Relaxed surfaces of Pt8Cu3Ag5 (R-3m)

Miller indices refer to the conventional cell with roughly a = 5.5 Å, c = 27.1 Å. A slab's termination, or an adsorbate's site, needn't be the most stable one. Unless it was free, the lattice is the bulk crystal's, which may come from another functional.

A (0001) slab (10 Ag, 6 Cu and 16 Pt atoms), relaxed in r2SCAN+rVV10 with the first 16 atoms held:
32
Lattice="5.557 0 0 -2.7785 4.8125 0 0 0 29.9273" pbc="T T F"
Cu 0 1.604 11.664
Pt 2.778 1.604 11.664
Cu -1.389 4.01 11.664
Cu 1.389 4.01 11.664
Ag 0 0 13.773
Pt -1.37 2.418 13.8
Pt 1.37 2.418 13.8
Pt 0 4.79 13.8
Ag 1.389 0.802 16.127
Ag 4.168 0.802 16.127
Pt 0 3.208 16.127
Ag 2.778 3.208 16.127
Pt 0 1.627 18.454
Ag 2.778 1.604 18.482
Pt -1.37 3.999 18.454
Pt 1.37 3.999 18.454
Ag 2.778 0 7.059
Ag -1.39 2.406 7.059
Ag 1.39 2.406 7.059
Pt 0 0 7.337
Pt 1.383 0.799 9.535
Pt 4.174 0.799 9.535
Ag 0 3.208 9.477
Pt 2.778 3.215 9.535
Pt 0 0 20.561
Cu -1.333 2.438 20.61
Cu 1.333 2.438 20.61
Cu 0 4.748 20.61
Pt 1.409 0.813 22.664
Pt 4.148 0.813 22.664
Pt 2.778 3.186 22.664
Ag 0 3.208 22.932

A (01-12) slab (15 Ag, 9 Cu and 24 Pt atoms), relaxed in r2SCAN+rVV10 with the first 16 atoms held:
48
Lattice="5.557 0 0 0 9.4862 0 0 0 25.8067" pbc="T T F"
Ag 2.778 7.673 11.729
Ag 1.389 0.674 11.77
Ag 4.168 0.674 11.77
Pt 2.778 3.143 11.781
Ag 0 3.161 11.812
Cu 1.389 5.417 11.77
Cu 4.168 5.417 11.77
Pt 0 7.691 11.76
Cu 0 4.603 14.035
Pt 2.778 4.603 14.035
Pt 1.37 6.889 13.992
Pt 4.187 6.889 13.992
Pt 0 9.346 14.035
Ag 2.778 9.346 14.035
Pt 1.37 2.318 14.078
Pt 4.187 2.318 14.078
Ag 1.392 2.25 7.045
Ag 4.165 2.25 7.045
Ag 0 9.229 7.044
Ag 2.778 4.737 7.095
Pt 0 4.729 7.338
Pt 2.778 9.228 7.319
Cu 1.414 6.955 7.433
Cu 4.143 6.955 7.433
Ag 0 1.479 9.397
Pt 2.778 1.486 9.468
Pt 1.425 3.904 9.526
Pt 4.132 3.904 9.526
Cu 2.778 6.179 9.513
Pt 1.39 8.516 9.505
Pt 4.167 8.516 9.505
Pt 0 6.183 9.583
Pt 0 1.498 16.264
Ag 2.778 1.537 16.335
Cu 1.398 3.805 16.269
Cu 4.159 3.805 16.269
Ag 0 6.07 16.279
Pt 2.778 6.084 16.259
Ag 1.375 8.517 16.338
Ag 4.182 8.517 16.338
Pt 0 3.017 18.429
Pt 1.431 5.269 18.489
Pt 4.126 5.269 18.489
Pt 1.396 0.69 18.56
Pt 4.161 0.69 18.56
Cu 2.778 3.002 18.553
Pt 2.778 7.691 18.564
Ag 0 7.712 18.827

A (02-21) slab (25 Ag, 15 Cu and 40 Pt atoms), relaxed in r2SCAN+rVV10 with the first 32 atoms held:
80
Lattice="5.557 0 0 -2.7785 17.9263 0 0 0 25.8036" pbc="T T F"
Cu 0 8.748 10.795
Pt 2.778 8.748 10.795
Cu -1.389 17.711 10.795
Cu 1.389 17.711 10.795
Pt 1.37 6.547 11.414
Pt 4.187 6.547 11.414
Pt 0 15.513 11.38
Ag 2.778 15.539 11.405
Pt 0 4.159 11.993
Ag 2.778 4.159 11.993
Ag -1.389 13.122 11.993
Ag 1.389 13.122 11.993
Pt 1.37 1.77 12.572
Pt 4.187 1.77 12.572
Ag 0 10.705 12.581
Pt 2.778 10.73 12.606
Cu 1.389 8.533 13.191
Cu 4.168 8.533 13.191
Pt 0 17.496 13.191
Cu 2.778 17.496 13.191
Pt 0 6.335 13.776
Ag 2.778 6.36 13.802
Pt -1.409 15.295 13.81
Pt 1.409 15.295 13.81
Ag 1.389 3.943 14.39
Ag 4.168 3.943 14.39
Ag 0 12.906 14.39
Pt 2.778 12.906 14.39
Ag 0 1.526 14.978
Pt 2.778 1.552 15.003
Pt -1.409 10.518 14.969
Pt 1.409 10.518 14.969
Ag 0 4.429 7.039
Ag -1.38 13.499 7.138
Ag 1.38 13.499 7.138
Pt 2.778 4.462 7.318
Ag 2.778 11.077 7.631
Pt 1.396 2.157 7.874
Pt 4.161 2.157 7.874
Pt 0 11.1 7.925
Cu 0 17.889 8.419
Pt 2.778 17.906 8.53
Cu -1.387 8.965 8.556
Cu 1.387 8.965 8.556
Ag 0 6.769 8.709
Pt 2.778 6.756 8.932
Pt -1.356 15.727 8.981
Pt 1.356 15.727 8.981
Ag 2.778 13.353 9.527
Ag 1.357 4.427 9.588
Ag 4.2 4.427 9.588
Pt 0 13.366 9.572
Ag 2.778 1.976 10.215
Pt -1.391 10.98 10.21
Pt 1.391 10.98 10.21
Pt 0 2.005 10.268
Pt 0 8.317 15.499
Cu -1.36 17.283 15.533
Cu 1.36 17.283 15.533
Cu 2.778 8.338 15.57
Pt 1.383 6.07 16.149
Pt 4.174 6.07 16.149
Ag 0 15.049 16.147
Pt 2.778 15.048 16.104
Pt 2.778 3.75 16.876
Ag -1.387 12.678 17.013
Ag 1.387 12.678 17.013
Ag 0 3.758 17.066
Pt 1.439 1.416 17.33
Pt 4.118 1.416 17.33
Pt 0 10.265 17.315
Ag 2.778 10.312 17.551
Cu 1.4 8.13 17.776
Cu 4.157 8.13 17.776
Pt 2.778 17.209 17.752
Cu 0 17.196 17.869
Pt 2.778 6.05 18.402
Pt -1.4 15.078 18.445
Pt 1.4 15.078 18.445
Ag 0 6.075 18.671

A (01-15) slab (15 Ag, 9 Cu and 24 Pt atoms), relaxed in r2SCAN+rVV10 with the first 20 atoms held:
48
Lattice="5.557 0 0 2.7785 12.0012 0 0 0 25.0204" pbc="T T F"
Pt 4.187 7.701 10.661
Pt 6.926 7.701 10.661
Ag 2.778 1.855 10.815
Pt 5.557 1.85 10.78
Cu 1.389 3.96 11.628
Cu 4.168 3.96 11.628
Ag 2.778 9.961 11.628
Pt 5.557 9.961 11.628
Ag 5.557 6.065 12.441
Pt 2.778 6.07 12.476
Pt 1.409 0.219 12.595
Pt 4.148 0.219 12.595
Cu 2.778 2.352 13.418
Pt 5.557 2.352 13.418
Ag 4.168 8.353 13.418
Ag 6.946 8.353 13.418
Pt 1.409 4.485 14.241
Pt 4.148 4.485 14.241
Ag 2.778 10.64 14.395
Pt 5.557 10.635 14.36
Ag 5.557 5.044 7.123
Pt 2.778 5.132 7.366
Ag 2.778 1.3 7.91
Pt 5.557 1.337 8.171
Cu 4.243 7.083 8.152
Cu 6.871 7.083 8.152
Ag 2.778 9.275 8.647
Pt 5.557 9.204 8.927
Pt 1.368 3.469 9.02
Pt 4.189 3.469 9.02
Ag 4.18 11.519 9.663
Ag 6.934 11.519 9.663
Cu 5.557 5.555 9.834
Pt 2.778 5.54 9.927
Cu 1.416 0.811 15.109
Cu 4.141 0.811 15.109
Pt 2.778 6.735 15.257
Ag 5.557 6.733 15.333
Ag 2.778 2.943 16.133
Pt 5.557 2.907 16.052
Pt 4.148 8.97 16.143
Pt 6.965 8.97 16.143
Pt 5.557 11.089 16.905
Cu 2.778 11.018 17.019
Ag 1.388 5.133 17.108
Ag 4.169 5.133 17.108
Pt 1.341 1.151 17.6
Pt 4.216 1.151 17.6

A (0001) slab (5 Ag, 3 Cu and 8 Pt atoms), relaxed in RPBE with the first 8 atoms held:
16
Lattice="5.6772 0 0 -2.8386 4.9166 0 0 0 21.1474" pbc="T T F"
Ag 0 0 5.743
Pt 2.839 0.021 6.004
Pt 1.437 2.448 6.004
Pt 4.24 2.448 6.004
Cu 1.419 0.819 8.132
Cu 4.258 0.819 8.132
Pt 0 3.278 8.132
Cu 2.839 3.278 8.132
Pt 0 1.638 10.288
Pt -1.42 4.097 10.288
Pt 1.42 4.097 10.288
Ag 2.839 1.639 10.37
Pt 0 0 12.499
Ag -1.418 2.459 12.838
Ag 1.418 2.459 12.838
Ag 0 4.915 12.838

A (0001) slab with O added as an adsorbate (5 Ag, 3 Cu, 1 O and 8 Pt atoms), relaxed in RPBE with the first 8 atoms held:
17
Lattice="5.6772 0 0 -2.8386 4.9166 0 0 0 21.1474" pbc="T T F"
Ag 2.839 0.002 5.821
Ag 1.421 2.457 5.821
Ag 4.256 2.457 5.821
Pt 0 0 6.109
Pt 0 1.615 8.332
Pt -1.44 4.109 8.332
Pt 1.44 4.109 8.332
Ag 2.839 1.639 8.353
Cu 1.375 0.792 10.526
Cu 4.302 0.793 10.526
Pt -0.001 3.276 10.504
Cu 2.838 3.328 10.526
Pt -1.377 2.482 12.678
Pt 1.374 2.481 12.677
Pt -0.001 4.864 12.678
Ag 2.837 4.914 12.877
O 2.837 1.637 13.849

A (0001) slab with O added as an adsorbate (5 Ag, 3 Cu, 1 O and 8 Pt atoms), relaxed in RPBE with the first 8 atoms held:
17
Lattice="5.6772 0 0 -2.8386 4.9166 0 0 0 21.1474" pbc="T T F"
Ag 2.839 0.002 5.821
Ag 1.421 2.457 5.821
Ag 4.256 2.457 5.821
Pt 0 0 6.109
Pt 0 1.615 8.332
Pt -1.44 4.109 8.332
Pt 1.44 4.109 8.332
Ag 2.839 1.639 8.353
Cu 1.392 0.804 10.505
Cu 4.285 0.804 10.505
Pt 0 3.278 10.489
Cu 2.839 3.309 10.505
Pt 2.839 0.106 12.685
Pt 1.511 2.405 12.685
Pt 4.166 2.405 12.685
Ag 0 0 12.865
O 0 3.278 13.752

A (0001) slab with OH added as an adsorbate (5 Ag, 3 Cu, 1 H, 1 O and 8 Pt atoms), relaxed in RPBE with the first 8 atoms held:
18
Lattice="5.6772 0 0 -2.8386 4.9166 0 0 0 21.1474" pbc="T T F"
Ag 0 0 5.743
Pt 2.839 0.021 6.004
Pt 1.437 2.448 6.004
Pt 4.24 2.448 6.004
Cu 1.419 0.819 8.132
Cu 4.258 0.819 8.132
Pt 0 3.278 8.132
Cu 2.839 3.278 8.132
Pt 0.002 1.615 10.271
Ag 2.84 1.626 10.327
Pt -1.441 4.101 10.28
Pt 1.443 4.101 10.281
Pt 2.846 4.842 12.584
Ag 1.424 2.403 12.73
Ag 4.267 2.402 12.729
Ag 0.007 4.86 12.745
O 0.02 0.17 14.624
H 2.849 4.205 15.036

A (0001) slab with OH added as an adsorbate (5 Ag, 3 Cu, 1 H, 1 O and 8 Pt atoms), relaxed in RPBE with the first 8 atoms held:
18
Lattice="5.6772 0 0 -2.8386 4.9166 0 0 0 21.1474" pbc="T T F"
Ag 2.839 0.002 5.821
Ag 1.421 2.457 5.821
Ag 4.256 2.457 5.821
Pt 0 0 6.109
Pt 0 1.615 8.332
Pt -1.44 4.109 8.332
Pt 1.44 4.109 8.332
Ag 2.839 1.639 8.353
Cu 1.408 0.761 10.501
Cu 4.322 0.782 10.521
Pt -0.062 3.313 10.498
Cu 2.884 3.317 10.501
Pt 1.5 2.412 12.512
Pt -1.301 2.393 12.675
Pt 0.116 4.847 12.675
Ag -2.698 4.836 12.835
O 3.655 1.167 14.365
H 2.874 1.618 14.737
